Relaxed crystal structures

Rb2HgF4 (I4/mmm), relaxed in r2SCAN0:
{"group": "I4/mmm", "cell": {"a": 4.552, "c": 13.7}, "sites": [["Rb", "4e", 0, 0, 0.3585], ["Hg", "2a", 0, 0, 0], ["F", "4c", 0, 0.5, 0], ["F", "4e", 0, 0, 0.1626]]}

Rb16Hg7PdF32 (P4/mmm), relaxed in r2SCAN0:
{"group": "P4/mmm", "cell": {"a": 9.039, "c": 13.731}, "sites": [["Rb", "2g", 0, 0, 0.3566], ["Rb", "2h", 0.5, 0.5, 0.3556], ["Rb", "4i", 0, 0.5, 0.3574], ["Rb", "8r", 0.2547, 0.2547, 0.1404], ["Hg", "1a", 0, 0, 0], ["Hg", "2f", 0, 0.5, 0], ["Hg", "4k", 0.2502, 0.2502, 0.5], ["Pd", "1c", 0.5, 0.5, 0], ["F", "2g", 0, 0, 0.1611], ["F", "2h", 0.5, 0.5, 0.1574], ["F", "4i", 0, 0.5, 0.161], ["F", "4l", 0.252, 0, 0], ["F", "4m", 0.2495, 0, 0.5], ["F", "4n", 0.2604, 0.5, 0], ["F", "4o", 0.2493, 0.5, 0.5], ["F", "8r", 0.2517, 0.2517, 0.3367]]}

Rb16Hg7TiF32 (P4/mmm), relaxed in r2SCAN0:
{"group": "P4/mmm", "cell": {"a": 9.137, "c": 14.063}, "sites": [["Rb", "2g", 0, 0, 0.377], ["Rb", "2h", 0.5, 0.5, 0.3579], ["Rb", "4i", 0, 0.5, 0.3608], ["Rb", "8r", 0.2219, 0.2219, 0.1516], ["Hg", "1a", 0, 0, 0], ["Hg", "2f", 0, 0.5, 0], ["Hg", "4k", 0.2515, 0.2515, 0.5], ["Ti", "1c", 0.5, 0.5, 0], ["F", "2g", 0, 0, 0.1992], ["F", "2h", 0.5, 0.5, 0.1324], ["F", "4i", 0, 0.5, 0.1703], ["F", "4l", 0.2799, 0, 0], ["F", "4m", 0.2549, 0, 0.5], ["F", "4n", 0.2957, 0.5, 0], ["F", "4o", 0.2546, 0.5, 0.5], ["F", "8r", 0.2561, 0.2561, 0.3416]]}

Rb16SrHg7F32 (P4/mmm), relaxed in r2SCAN:
{"group": "P4/mmm", "cell": {"a": 9.183, "c": 13.817}, "sites": [["Rb", "2g", 0, 0, 0.3617], ["Rb", "2h", 0.5, 0.5, 0.361], ["Rb", "4i", 0, 0.5, 0.3599], ["Rb", "8r", 0.255, 0.255, 0.1434], ["Sr", "1a", 0, 0, 0], ["Hg", "1c", 0.5, 0.5, 0], ["Hg", "2f", 0, 0.5, 0], ["Hg", "4k", 0.2503, 0.2503, 0.5], ["F", "2g", 0, 0, 0.1706], ["F", "2h", 0.5, 0.5, 0.164], ["F", "4i", 0, 0.5, 0.1636], ["F", "4l", 0.2537, 0, 0], ["F", "4m", 0.2506, 0, 0.5], ["F", "4n", 0.2514, 0.5, 0], ["F", "4o", 0.2488, 0.5, 0.5], ["F", "8r", 0.2537, 0.2537, 0.3379]]}

Rb16CuHg7F32 (Pmmm), relaxed in r2SCAN0:
{"group": "Pmmm", "cell": {"a": 8.992, "b": 8.999, "c": 13.714}, "sites": [["Rb", "2q", 0, 0, 0.3488], ["Rb", "2r", 0, 0.5, 0.3555], ["Rb", "2s", 0.5, 0, 0.3554], ["Rb", "2t", 0.5, 0.5, 0.3552], ["Rb", "8A", 0.2443, 0.2443, 0.1383], ["Cu", "1a", 0, 0, 0], ["Hg", "1b", 0.5, 0, 0], ["Hg", "1e", 0, 0.5, 0], ["Hg", "1f", 0.5, 0.5, 0], ["Hg", "4z", 0.249, 0.2491, 0.5], ["F", "2i", 0.2344, 0, 0], ["F", "2j", 0.2225, 0, 0.5], ["F", "2k", 0.2482, 0.5, 0], ["F", "2l", 0.2707, 0.5, 0.5], ["F", "2m", 0, 0.2351, 0], ["F", "2n", 0, 0.2756, 0.5], ["F", "2o", 0.5, 0.248, 0], ["F", "2p", 0.5, 0.2321, 0.5], ["F", "2q", 0, 0, 0.1383], ["F", "2r", 0, 0.5, 0.161], ["F", "2s", 0.5, 0, 0.1609], ["F", "2t", 0.5, 0.5, 0.1615], ["F", "8A", 0.2459, 0.2431, 0.3359]]}

Rb16Hg7ZnF32 (Pmmm), relaxed in r2SCAN0:
{"group": "Pmmm", "cell": {"a": 8.947, "b": 8.951, "c": 13.824}, "sites": [["Rb", "2q", 0, 0, 0.3532], ["Rb", "2r", 0, 0.5, 0.3538], ["Rb", "2s", 0.5, 0, 0.3536], ["Rb", "2t", 0.5, 0.5, 0.3482], ["Rb", "8A", 0.2567, 0.2569, 0.1398], ["Hg", "1a", 0, 0, 0], ["Hg", "1b", 0.5, 0, 0], ["Hg", "1e", 0, 0.5, 0], ["Hg", "4z", 0.2509, 0.2508, 0.5], ["Zn", "1f", 0.5, 0.5, 0], ["F", "2i", 0.2528, 0, 0], ["F", "2j", 0.2206, 0, 0.5], ["F", "2k", 0.2699, 0.5, 0], ["F", "2l", 0.285, 0.5, 0.5], ["F", "2m", 0, 0.2529, 0], ["F", "2n", 0, 0.2779, 0.5], ["F", "2o", 0.5, 0.27, 0], ["F", "2p", 0.5, 0.2159, 0.5], ["F", "2q", 0, 0, 0.1601], ["F", "2r", 0, 0.5, 0.1598], ["F", "2s", 0.5, 0, 0.1596], ["F", "2t", 0.5, 0.5, 0.1457], ["F", "8A", 0.2528, 0.2548, 0.3363]]}

Rb16PbHg7F32 (P4/mmm), relaxed in r2SCAN0:
{"group": "P4/mmm", "cell": {"a": 9.149, "c": 13.772}, "sites": [["Rb", "2g", 0, 0, 0.3628], ["Rb", "2h", 0.5, 0.5, 0.3605], ["Rb", "4i", 0, 0.5, 0.3596], ["Rb", "8r", 0.2556, 0.2556, 0.1444], ["Pb", "1a", 0, 0, 0], ["Hg", "1c", 0.5, 0.5, 0], ["Hg", "2f", 0, 0.5, 0], ["Hg", "4k", 0.2504, 0.2504, 0.5], ["F", "2g", 0, 0, 0.1725], ["F", "2h", 0.5, 0.5, 0.1636], ["F", "4i", 0, 0.5, 0.1636], ["F", "4l", 0.2568, 0, 0], ["F", "4m", 0.2502, 0, 0.5], ["F", "4n", 0.2519, 0.5, 0], ["F", "4o", 0.2488, 0.5, 0.5], ["F", "8r", 0.2539, 0.2539, 0.3389]]}

Rb16Hg7MnF32 (P4/mmm), relaxed in r2SCAN0:
{"group": "P4/mmm", "cell": {"a": 9.015, "c": 13.73}, "sites": [["Rb", "2g", 0, 0, 0.3564], ["Rb", "2h", 0.5, 0.5, 0.3533], ["Rb", "4i", 0, 0.5, 0.3571], ["Rb", "8r", 0.2544, 0.2544, 0.1403], ["Hg", "1a", 0, 0, 0], ["Hg", "2f", 0, 0.5, 0], ["Hg", "4k", 0.2503, 0.2503, 0.5], ["Mn", "1c", 0.5, 0.5, 0], ["F", "2g", 0, 0, 0.1614], ["F", "2h", 0.5, 0.5, 0.1525], ["F", "4i", 0, 0.5, 0.161], ["F", "4l", 0.252, 0, 0], ["F", "4m", 0.2491, 0, 0.5], ["F", "4n", 0.2646, 0.5, 0], ["F", "4o", 0.2493, 0.5, 0.5], ["F", "8r", 0.2523, 0.2523, 0.3363]]}

Rb16MgHg7F32 (Pmmm), relaxed in r2SCAN0:
{"group": "Pmmm", "cell": {"a": 8.913, "b": 8.917, "c": 13.874}, "sites": [["Rb", "2q", 0, 0, 0.3462], ["Rb", "2r", 0, 0.5, 0.3523], ["Rb", "2s", 0.5, 0, 0.3525], ["Rb", "2t", 0.5, 0.5, 0.3521], ["Rb", "8A", 0.243, 0.2427, 0.1401], ["Mg", "1a", 0, 0, 0], ["Hg", "1b", 0.5, 0, 0], ["Hg", "1e", 0, 0.5, 0], ["Hg", "1f", 0.5, 0.5, 0], ["Hg", "4z", 0.2489, 0.249, 0.5], ["F", "2i", 0.2263, 0, 0], ["F", "2j", 0.2083, 0, 0.5], ["F", "2k", 0.2469, 0.5, 0], ["F", "2l", 0.2846, 0.5, 0.5], ["F", "2m", 0, 0.2262, 0], ["F", "2n", 0, 0.2902, 0.5], ["F", "2o", 0.5, 0.2468, 0], ["F", "2p", 0.5, 0.2165, 0.5], ["F", "2q", 0, 0, 0.1438], ["F", "2r", 0, 0.5, 0.159], ["F", "2s", 0.5, 0, 0.1592], ["F", "2t", 0.5, 0.5, 0.1597], ["F", "8A", 0.2474, 0.2451, 0.3364]]}

Rb16Hg7NiF32 (Pmmm), relaxed in r2SCAN0:
{"group": "Pmmm", "cell": {"a": 8.944, "b": 8.949, "c": 13.816}, "sites": [["Rb", "2q", 0, 0, 0.353], ["Rb", "2r", 0, 0.5, 0.354], ["Rb", "2s", 0.5, 0, 0.3538], ["Rb", "2t", 0.5, 0.5, 0.3484], ["Rb", "8A", 0.258, 0.2582, 0.1393], ["Hg", "1a", 0, 0, 0], ["Hg", "1b", 0.5, 0, 0], ["Hg", "1e", 0, 0.5, 0], ["Hg", "4z", 0.2509, 0.2508, 0.5], ["Ni", "1f", 0.5, 0.5, 0], ["F", "2i", 0.2533, 0, 0], ["F", "2j", 0.2215, 0, 0.5], ["F", "2k", 0.2726, 0.5, 0], ["F", "2l", 0.2837, 0.5, 0.5], ["F", "2m", 0, 0.2535, 0], ["F", "2n", 0, 0.277, 0.5], ["F", "2o", 0.5, 0.2727, 0], ["F", "2p", 0.5, 0.217, 0.5], ["F", "2q", 0, 0, 0.1596], ["F", "2r", 0, 0.5, 0.1595], ["F", "2s", 0.5, 0, 0.1593], ["F", "2t", 0.5, 0.5, 0.1455], ["F", "8A", 0.2529, 0.2549, 0.3362]]}
